Relaxed structures from a DFT study of the aqueous oxidation of the Ge-Ge bond of Ge(GeH3)(OH)2-GeH3 (a cluster model of germanium) by ClO⁻; 3 further explicit waters, multistep oxidation

They can include metastable forms and fragments. Learned potentials proposed many of the starting structures.

The reactants' complex (1 Cl, 3 Ge, 14 H and 6 O atoms, charge -1, singlet), relaxed in B3LYP-D4 in a continuum of water:
24
pbc="F F F"
O -0.437 2.163 1.508
Ge -1.07 0.59 0.839
O 0.191 -0.66 1.257
Ge -3.047 0.018 2.146
Ge -1.217 0.755 -1.601
O 2.33 -0.047 -0.19
Cl 3.742 -0.477 0.658
O 1.77 -1.88 -2.033
O -0.173 -2.962 -0.3
O 1.904 2.552 0.083
H 0.384 2.412 1.015
H 1.035 -0.456 0.748
H -3.542 -1.38 1.73
H -4.16 1.048 1.884
H -2.699 0.011 3.647
H -2.117 1.946 -1.988
H -1.828 -0.535 -2.181
H 0.181 0.968 -2.212
H 2.04 -1.188 -1.36
H 2.55 -2.443 -2.146
H -0.14 -2.211 0.334
H 0.487 -2.695 -0.978
H 1.716 2.896 -0.803
H 2.102 1.577 -0.055

The products' complex (1 Cl, 3 Ge, 14 H and 6 O atoms, charge -1, singlet), relaxed in B3LYP-D4 in a continuum of water:
24
pbc="F F F"
O -2.088 0.052 -0.105
Ge -0.816 0.954 -0.997
O -0.408 2.463 -0.111
Ge -1.515 1.436 -3.273
Ge 0.984 -1.697 -1.574
O 0.693 -0.035 -0.88
Cl 0.197 2.203 2.965
O 2.163 0.25 1.409
O 1.018 -2.104 2.22
O -1.285 -0.543 2.435
H -1.798 -0.192 0.815
H -0.232 2.334 0.853
H -1.817 0.101 -3.97
H -0.363 2.165 -3.98
H -2.77 2.32 -3.228
H 0.872 -1.581 -3.103
H -0.074 -2.648 -0.994
H 2.405 -2.044 -1.112
H 1.648 0.893 1.947
H 1.671 0.217 0.552
H 1.367 -2.387 3.078
H 1.541 -1.296 1.981
H -0.526 -1.171 2.389
H -0.866 0.313 2.68

An intermediate (1 Cl, 3 Ge, 14 H and 6 O atoms, charge -1, singlet), relaxed in B3LYP-D4 in a continuum of water:
24
pbc="F F F"
O 1.299 -0.438 1.553
Ge -0.148 -0.799 0.335
O 1.065 -0.819 -1.07
Ge -0.767 -3.056 1.054
Ge -1.36 1.214 1.06
O -1.696 -0.776 -1.198
Cl -1.702 -2.025 -2.371
O 1.659 1.814 -1.557
O 2.202 2.088 1.206
O -1.027 1.525 -2.621
H 2.014 -1.086 1.46
H 1.534 0.839 -1.454
H -0.42 -3.237 2.547
H 0.007 -4.125 0.253
H -2.277 -3.31 0.871
H -1.126 1.38 2.578
H -0.86 2.488 0.357
H -2.878 1.087 0.824
H 0.632 -1.119 -1.886
H 1.824 2.097 -0.631
H 1.575 2.643 1.694
H 1.893 1.154 1.372
H -0.151 1.75 -2.246
H -1.292 0.712 -2.129
